Relaxed surfaces of Ba3S3MgTe2 (P63/mcm)

Miller indices refer to the conventional cell with roughly a = 10.2 Å, c = 6.0 Å. A slab's termination, or an adsorbate's site, needn't be the most stable one. Unless it was free, the lattice is the bulk crystal's, which may come from another functional.

A (10-10) slab (12 Ba, 4 Mg, 12 S and 8 Te atoms), relaxed in r2SCAN+rVV10:
36
Lattice="6.0468 0 0 0 10.1275 0 0 0 30.5779" pbc="T T F"
Te 0 5.064 7.922
Te 3.023 5.064 7.922
Ba 1.512 1.859 8.053
Ba 4.535 8.269 8.053
S 4.535 1.054 8.976
S 1.512 9.073 8.976
Mg 0 0 10.923
Mg 3.023 0 10.923
S 1.512 2.209 10.94
Ba 4.535 3.471 10.913
Ba 1.512 6.657 10.913
S 4.535 7.918 10.94
S 4.535 1.082 12.77
S 1.512 9.046 12.77
Te 0 5.064 13.822
Te 3.023 5.064 13.822
Ba 1.512 1.729 13.931
Ba 4.535 8.399 13.931
Ba 4.535 3.335 16.647
Ba 1.512 6.792 16.647
Te 0 0 16.756
Te 3.023 0 16.756
S 1.512 3.982 17.808
S 4.535 6.145 17.808
S 4.535 2.854 19.638
S 1.512 7.273 19.638
Ba 1.512 1.593 19.665
Mg 0 5.064 19.655
Mg 3.023 5.064 19.655
Ba 4.535 8.534 19.665
S 1.512 4.009 21.602
S 4.535 6.118 21.602
Ba 4.535 3.205 22.525
Ba 1.512 6.922 22.525
Te 0 0 22.656
Te 3.023 0 22.656

A (21-30) slab (24 Ba, 8 Mg, 24 S and 16 Te atoms), relaxed in r2SCAN+rVV10:
72
Lattice="6.0468 0 0 0 26.7947 0 0 0 32.5566" pbc="T T F"
Ba 4.535 26.165 8.105
S 1.512 26.315 8.875
Ba 1.512 2.686 9.203
S 4.535 1.651 9.855
Te 0.123 5.719 10.164
Te 2.901 5.719 10.164
Ba 1.512 23.5 10.398
S 4.535 24.749 10.596
Ba 4.535 8.705 11.333
Mg 3.042 0.032 11.423
Mg 6.028 0.032 11.423
S 1.512 2.022 12.019
S 1.512 9.175 12.448
Te 3.151 21.106 12.376
Te 5.92 21.106 12.376
Ba 4.535 3.367 12.472
Ba 1.512 12.233 12.523
S 1.512 25.22 12.727
S 4.535 11.173 13.103
S 4.535 0.446 13.449
Ba 1.512 6.31 13.524
Te 0.131 15.348 13.492
Te 2.893 15.348 13.492
Ba 4.535 24.168 13.663
S 4.535 7.405 13.926
Ba 4.535 18.469 14.464
Mg 0.004 9.566 14.646
Mg 3.02 9.566 14.646
Ba 1.512 0.686 14.779
S 1.512 11.625 15.366
Ba 1.512 21.708 15.631
Te 3.026 3.808 15.729
Te 6.044 3.808 15.729
Ba 4.535 12.845 15.714
S 1.512 18.725 15.875
S 1.512 7.928 16.063
S 4.535 20.781 16.493
S 4.535 9.984 16.681
Ba 1.512 15.864 16.842
Te 0.003 24.901 16.827
Te 3.021 24.901 16.827
Ba 4.535 7.001 16.926
S 4.535 17.084 17.19
Ba 4.535 1.228 17.777
Mg 3.027 19.143 17.911
Mg 6.043 19.143 17.911
Ba 1.512 10.24 18.093
S 1.512 21.303 18.631
Ba 1.512 4.54 18.894
Ba 4.535 22.398 19.032
S 1.512 1.468 19.107
Te 3.154 13.361 19.064
Te 5.916 13.361 19.064
S 1.512 17.536 19.453
S 4.535 3.488 19.829
Ba 4.535 16.476 20.034
S 4.535 19.534 20.109
Ba 1.512 25.341 20.084
Te 0.127 7.603 20.18
Te 2.896 7.603 20.18
S 4.535 26.687 20.538
Mg 0.019 1.882 21.133
Mg 3.004 1.882 21.133
Ba 1.512 20.004 21.224
S 1.512 3.96 21.961
Ba 4.535 5.209 22.159
Te 3.146 22.99 22.392
Te 5.924 22.99 22.392
S 1.512 0.263 22.702
Ba 4.535 26.023 23.354
S 4.535 2.394 23.681
Ba 1.512 2.544 24.452

A (11-20) slab (18 Ba, 6 Mg, 18 S and 12 Te atoms), relaxed in r2SCAN+rVV10:
54
Lattice="6.0468 0 0 0 17.5413 0 0 0 32.8641" pbc="T T F"
Ba 4.535 0 8.117
S 1.512 0 8.892
Ba 1.512 3.058 9.849
Ba 1.512 14.483 9.849
S 4.535 1.883 10.28
S 4.535 15.658 10.28
Te 3.152 5.808 11.322
Te 5.918 5.808 11.322
Te 3.152 11.734 11.322
Te 5.918 11.734 11.322
Mg 3.044 0 11.496
Mg 6.026 0 11.496
S 1.512 1.829 12.466
S 1.512 15.712 12.466
Ba 4.535 8.771 12.921
Ba 4.535 3.048 13.186
Ba 4.535 14.493 13.186
S 4.535 0 13.569
S 1.512 8.771 14.304
Ba 1.512 5.812 14.706
Ba 1.512 11.729 14.706
Ba 1.512 0 14.918
S 4.535 6.859 15.312
S 4.535 10.683 15.312
Te 0 2.907 16.432
Te 3.023 2.907 16.432
Mg 0 8.771 16.432
Mg 3.023 8.771 16.432
Te 0 14.634 16.432
Te 3.023 14.634 16.432
S 1.512 6.859 17.552
S 1.512 10.683 17.552
Ba 4.535 0 17.946
Ba 4.535 5.812 18.158
Ba 4.535 11.729 18.158
S 4.535 8.771 18.56
S 1.512 0 19.296
Ba 1.512 3.048 19.678
Ba 1.512 14.493 19.678
Ba 1.512 8.771 19.943
S 4.535 1.829 20.398
S 4.535 15.712 20.398
Mg 0.02 0 21.368
Mg 3.003 0 21.368
Te 0.128 5.808 21.542
Te 2.895 5.808 21.542
Te 0.128 11.734 21.542
Te 2.895 11.734 21.542
S 1.512 1.883 22.584
S 1.512 15.658 22.584
Ba 4.535 3.058 23.016
Ba 4.535 14.483 23.016
S 4.535 0 23.972
Ba 1.512 0 24.747
